Relaxed structures: amorphous Si56Al38Ca6 oxide

A learned potential made each cell by melting and quenching, and DFT then relaxed it at 0 K.

A cell of the glass, with its volume free (Al14Ca2O63Si20), relaxed in r2SCAN+rVV10:
99
Lattice="11.3391 0 0 0 11.3391 0 0 0 11.3391" pbc="T T T"
O 7.297 3.557 0.126
Al 7.269 7.605 0.43
Si 1.081 1.109 0.563
Ca 4.143 1.124 0.666
O 1.117 5.743 0.806
O 4.968 10.224 0.944
Al 3.979 4.723 1.038
O 7.629 6.032 1.207
O 1.872 0.045 1.481
O 0.5 2.327 1.488
Al 7.191 4.036 1.77
O 7.072 8.702 1.754
O 3.052 3.21 2.002
O 10.044 6.89 2.009
O 0.166 9.156 2.094
Si 6.079 9.877 2.133
O 5.487 4.415 2.283
Si 1.607 5.826 2.317
O 6.951 11.255 2.349
O 3.257 5.792 2.373
Si 8.727 6.099 2.398
Si 1.476 3.022 2.594
O 8.786 4.473 2.683
O 5.073 1.643 2.765
Al 1.263 10.326 2.776
Si 11.045 7.879 2.886
O 7.5 2.507 3.017
O 1.005 4.48 3.05
Al 4.435 3.211 3.171
O 1.028 7.006 3.245
Si 6.552 1.175 3.254
O 5.271 9.503 3.477
O 2.623 9.652 3.613
O 8.018 6.688 3.726
O 0.189 11.198 3.81
O 1.568 2.088 3.895
Al 8.92 3.186 3.954
O 10.261 2.188 4.155
Ca 4.657 6.205 4.236
O 10.192 8.127 4.268
Si 0.229 1.281 4.473
Si 3.957 9.606 4.46
O 4.21 3.842 4.707
O 6.559 0.831 4.819
Si 8.829 7.535 4.87
O 7.768 8.632 5.338
O 4.152 11.025 5.282
O 4.131 8.264 5.384
O 8.544 3.844 5.567
Si 5.533 0.215 5.934
O 9.104 6.439 6.036
O 0.482 1.189 6.074
O 3.328 5.876 6.092
Al 3.407 4.153 6.214
Si 8.104 5.231 6.438
O 6.546 5.676 6.351
O 6.189 10.275 6.636
Si 7.605 9.518 6.665
O 8.8 10.601 6.678
O 2.198 3.117 6.84
Al 3.539 7.435 6.847
O 5.346 1.403 6.984
Si 0.831 2.347 7.131
Al 9.248 3.169 7.346
O 10.944 3.343 7.318
O 4.741 3.905 7.465
O 2.444 8.468 7.653
O 8.83 1.602 7.83
O 8.351 4.578 7.892
Al 5.661 5.393 7.853
Si 9.208 0.069 8.03
O 7.638 8.616 8.004
Si 5.026 2.414 8.168
O 4.645 6.806 8.19
O 10.772 11.074 8.271
O 1.172 1.534 8.613
O 3.785 1.973 9.027
O 6.266 2.675 9.188
Si 2.157 8.614 9.223
Si 0.587 0.07 9.302
O 8.478 10.749 9.31
Si 7.626 9.376 9.476
O 1.599 10.159 9.474
Al 2.304 2.697 9.56
O 5.905 5.212 9.646
O 1.739 4.289 9.658
O 1.367 7.334 9.786
O 6.131 9.901 9.788
Al 4.603 6.726 9.991
O 3.611 8.513 10.045
Si 6.095 3.733 10.419
Al 1.74 5.788 10.524
O 8.218 8.326 10.536
O 0.057 0.515 10.787
Al 4.99 9.218 10.844
O 2.273 1.778 11.043
O 3.525 5.798 11.002
O 5.634 7.565 11.138
O 4.729 3.455 11.287

A cell of the glass, with its volume free (Al14Ca2O65Si21), relaxed in r2SCAN+rVV10:
102
Lattice="10.9927 0 0 0 10.9927 0 0 0 10.9927" pbc="T T T"
O 0.777 0.567 0.127
O 9.229 1.662 0.079
Si 5.487 0.922 0.173
O 3.05 3.158 0.207
O 6.561 6.213 0.208
Al 7.61 7.561 0.235
O 0.396 3.084 0.326
O 9.27 7.14 0.281
O 4.012 5.858 0.505
O 8.93 9.891 0.459
O 0.826 7.955 0.621
Si 10.695 1.664 0.665
Al 2.409 6.735 0.881
Si 1.711 3.72 1.016
O 1.514 5.292 1.029
Si 5.479 5.668 1.283
Al 7.453 10.456 1.262
O 6.818 8.714 1.406
O 2.709 10.133 1.508
O 5.654 0.21 1.643
O 5.671 4.223 1.922
Al 1.472 8.937 1.993
O 10.453 1.461 2.302
O 5.414 6.725 2.518
O 2.511 7.564 2.454
Al 4.188 10.535 2.474
O 1.648 3.151 2.591
O 8.093 0.174 2.691
Si 6.027 8.171 2.808
Si 9.007 1.386 3.104
O 8.193 2.802 3.184
O 4.827 9.13 3.174
O 0.613 9.789 3.203
Al 6.467 3.663 3.365
O 3.667 0.647 3.728
O 10.475 4.466 3.737
Si 1.038 4.061 3.876
O 7.207 8.152 3.872
Ca 1.2 0.91 4.01
O 2.048 5.253 4.033
O 7.359 4.955 4.096
Al 2.47 6.897 4.138
O 5.538 2.49 4.269
Al 8.865 4.195 4.268
O 9.772 8.483 4.47
O 9.595 1.227 4.634
Si 0.266 9.098 4.677
Si 4.802 1.183 4.805
O 1.262 7.88 4.879
Si 8.301 8.244 5.025
O 1.078 2.988 5.15
O 5.862 10.958 5.128
O 3.606 6.94 5.48
O 0.486 10.294 5.729
O 8.248 6.901 5.904
O 8.974 3.45 6.01
O 7.976 9.531 5.953
Si 9.104 1.779 6.087
O 4.022 1.274 6.232
Si 6.932 10.691 6.296
O 7.732 1.087 6.526
Al 0.631 2.834 6.837
O 3.677 3.767 6.836
O 6.36 5.096 6.843
Si 2.937 7.014 6.915
O 10.369 1.613 7.068
Si 7.403 6.282 7.139
O 1.5 6.272 7.211
Si 3.42 2.267 7.34
O 1.863 1.868 7.574
Al 4.857 4.785 7.55
O 2.846 8.502 7.6
O 6.511 7.534 7.725
O 6.29 10.229 7.731
Al 9.046 4.054 7.84
O 10.949 4.214 7.827
Ca 0.508 10.711 7.905
O 4.01 6.297 7.978
O 8.529 5.67 8.113
Si 0.928 5.429 8.487
Si 6.262 8.855 8.576
O 8.288 2.785 8.675
O 4.093 2.093 8.804
O 9.035 10.934 8.907
Si 3.224 8.72 9.166
O 2.165 4.82 9.289
O 4.775 4.446 9.387
O 4.851 8.863 9.38
O 0.091 6.339 9.516
O 10.324 8.79 9.51
O 2.268 9.953 9.546
Al 8.286 1.402 9.664
Al 3.597 5.784 9.694
O 7.54 8.735 9.692
Si 9.001 9.671 9.884
Si 4.269 3.046 10.111
O 2.845 7.418 10.111
Si 10.633 7.499 10.533
O 6.928 0.403 10.571
O 4.015 0.508 10.752
O 5.574 2.507 10.912
Al 2.393 10.971 10.955

A cell of the glass, with its volume free (Al14Ca2O63Si20), relaxed in r2SCAN+rVV10:
99
Lattice="10.8903 0 0 0 10.8903 0 0 0 10.8903" pbc="T T T"
O 4.847 6.354 0.108
O 4.686 1.943 0.198
O 7.125 8.181 0.15
Al 6.571 6.516 0.438
O 9.241 4.059 0.499
O 9.951 1.488 0.557
O 0.385 5.615 0.631
O 3.35 10.614 0.814
O 7.883 10.817 1.036
Al 1.95 6.238 1.16
O 9.881 8.604 1.203
Al 8.186 9.039 1.206
Si 4.047 1.087 1.408
Si 0.547 8.931 1.35
Si 1.951 3.416 1.525
Si 10.324 4.605 1.54
O 2.706 4.817 1.8
O 2.819 2.097 1.894
O 7.178 6.15 1.979
O 1.449 7.674 2.147
O 0.848 10.335 2.076
O 0.457 3.51 2.216
O 5.227 0.597 2.371
Al 6.896 0.217 2.628
O 9.738 5.56 2.685
O 7.384 9.276 2.834
Si 8.215 5.831 3.138
Si 0.739 10.627 3.701
O 3.64 7.161 3.823
O 7.758 4.488 3.879
Al 2.063 7.875 3.898
O 7.634 0.95 3.959
O 10.091 10.537 4.024
O 8.289 7.114 4.137
O 1.248 1.192 4.187
Si 7.457 8.481 4.276
O 1.729 9.504 4.306
O 5.618 2.979 4.398
O 5.929 8.214 4.702
Si 6.473 4.238 4.816
O 5.565 5.6 4.85
Si 4.848 7.038 4.87
Al 8.785 0.217 4.974
O 1.295 7.096 5.28
O 3.547 1.255 5.424
O 8.146 9.406 5.391
Si 2.036 1.717 5.484
Al 5.004 2.1 5.75
O 1.621 3.284 5.749
O 7.186 3.978 6.276
Ca 2.554 5.223 6.415
O 4.217 7.196 6.391
Si 0.908 8.098 6.536
O 10.611 9.137 6.524
O 9.793 2.976 6.558
O 9.11 0.432 6.722
O 6.042 1.042 6.679
O 4.421 3.55 6.692
O 9.175 5.56 6.9
O 1.417 1.202 6.978
Si 8.623 4.041 6.968
O 2.299 8.741 7.095
Al 8.939 9.462 7.075
Al 0.624 3.015 7.273
O 4.893 9.609 7.299
Si 3.825 8.433 7.459
O 0.525 6.952 7.672
Si 6.042 10.724 7.719
O 7.32 9.746 7.843
Al 9.248 1.642 8.016
Si 9.883 6.547 7.994
O 1.264 4.417 8.143
O 8.945 7.856 8.082
Si 4.326 3.458 8.289
Al 2.388 0.851 8.425
O 8.415 3.444 8.508
O 3.272 2.304 8.655
O 10.766 2.251 8.749
O 3.957 5.012 8.711
Ca 6.825 7.837 8.85
O 4.162 7.626 8.86
O 5.719 3.13 9.034
O 3.082 10.209 9.025
O 5.806 0.458 9.226
O 8.729 0.601 9.345
O 10.035 5.577 9.322
Si 3.887 6.265 9.735
Al 0.915 5.001 9.775
Al 8.555 4.595 9.892
O 7.28 5.745 9.913
Si 5.888 1.871 10.029
O 1.465 0.684 10.053
O 2.327 6.207 10.27
Al 0.336 1.96 10.398
Si 2.373 10.26 10.477
O 7.286 2.129 10.836
O 1.402 3.37 10.783
O 1.391 9.007 10.833
Si 8.522 1.047 10.876

A cell of the glass, with its volume free (Al14Ca3O64Si20), relaxed in r2SCAN+rVV10:
101
Lattice="11.3029 0 0 0 11.3029 0 0 0 11.3029" pbc="T T T"
Si 10.079 10.584 0.179
Si 8.218 1.705 0.369
O 3.382 3.16 0.444
O 8.501 3.244 0.78
Si 7.463 4.532 0.803
O 0.227 10.852 0.811
O 2.614 0.675 1.102
Si 3.727 7.047 1.147
O 9.012 9.968 1.213
O 6.061 4.059 1.336
Si 7.457 10.495 1.257
O 3.647 5.411 1.445
O 5.131 7.766 1.422
O 7.607 0.819 1.583
O 8.097 5.809 1.566
Al 4.448 3.821 1.84
Si 1.291 0.189 1.864
O 2.579 7.831 1.951
O 6.762 9.621 2.4
O 0.701 1.454 2.682
Si 5.83 8.365 2.775
O 0.186 8.148 2.928
O 1.666 10.245 2.865
Si 1.712 8.613 3.026
Si 8.041 6.402 3.096
O 4.359 3.032 3.292
O 9.061 7.639 3.342
O 6.596 7.064 3.366
O 4.75 8.899 3.807
Si 0.637 2.313 4.087
O 10.89 3.516 4.063
O 8.479 5.224 4.095
Si 10.453 7.81 4.123
O 3.429 0.393 4.418
Al 3.664 2.152 4.549
O 2.209 8.374 4.571
O 2.032 2.765 4.711
Al 10.072 4.864 4.715
O 10.93 6.412 4.84
O 0.08 1.09 5.088
Al 3.874 8.48 5.192
O 10.504 8.962 5.283
Ca 1.63 10.581 5.308
Al 4.73 11.268 5.486
O 6.268 10.558 5.759
O 4.946 1.723 5.857
O 7.154 3.607 5.871
O 6.89 6.284 6.145
O 4.352 7.217 6.188
O 3.812 9.907 6.287
O 9.441 4.751 6.403
Si 7.779 4.937 6.434
Si 0.01 1.178 6.707
Al 6.366 2.34 6.692
Ca 0.838 7.257 6.793
Al 9.873 9.546 6.838
O 4.715 4.82 6.903
Si 5.413 6.259 6.874
O 7.612 1.129 7.016
Si 7.03 10.879 7.132
O 1.513 0.97 7.245
O 10.531 11.151 7.168
O 10.692 2.482 7.308
O 1.629 9.298 7.261
O 8.265 9.884 7.35
Si 3.094 9.649 7.829
O 10.34 8.248 7.918
O 3.337 2.556 8.026
Al 10.072 3.974 7.953
O 7.707 5.015 8.118
Al 4.419 3.834 8.291
O 5.993 2.976 8.363
O 11.158 5.208 8.434
Si 2.568 1.252 8.463
O 5.647 6.697 8.507
O 6.144 11.004 8.483
O 3.305 11.115 8.507
O 2.001 6.552 8.637
Ca 9.16 0.921 8.697
O 3.815 8.554 8.699
O 9.063 3.12 9.091
Al 3.721 6.873 9.177
Al 7.392 3.491 9.318
Al 7.263 6.311 9.263
Si 9.957 8.102 9.498
O 3.982 4.936 9.579
Si 0.764 5.957 9.557
O 8.475 7.462 9.66
O 2.039 1.541 9.996
Al 5.995 0.33 10.085
O 10.083 9.65 10.146
O 11.122 7.172 10.159
O 7.218 1.782 10.344
O 7.216 4.922 10.494
O 4.571 1.074 10.681
O 1.32 5.02 10.734
O 3.395 6.95 10.903
O 9.501 0.805 11.064
Al 3.002 4.845 11.051
O 6.721 10.448 11.143
Si 3.166 1.595 11.197
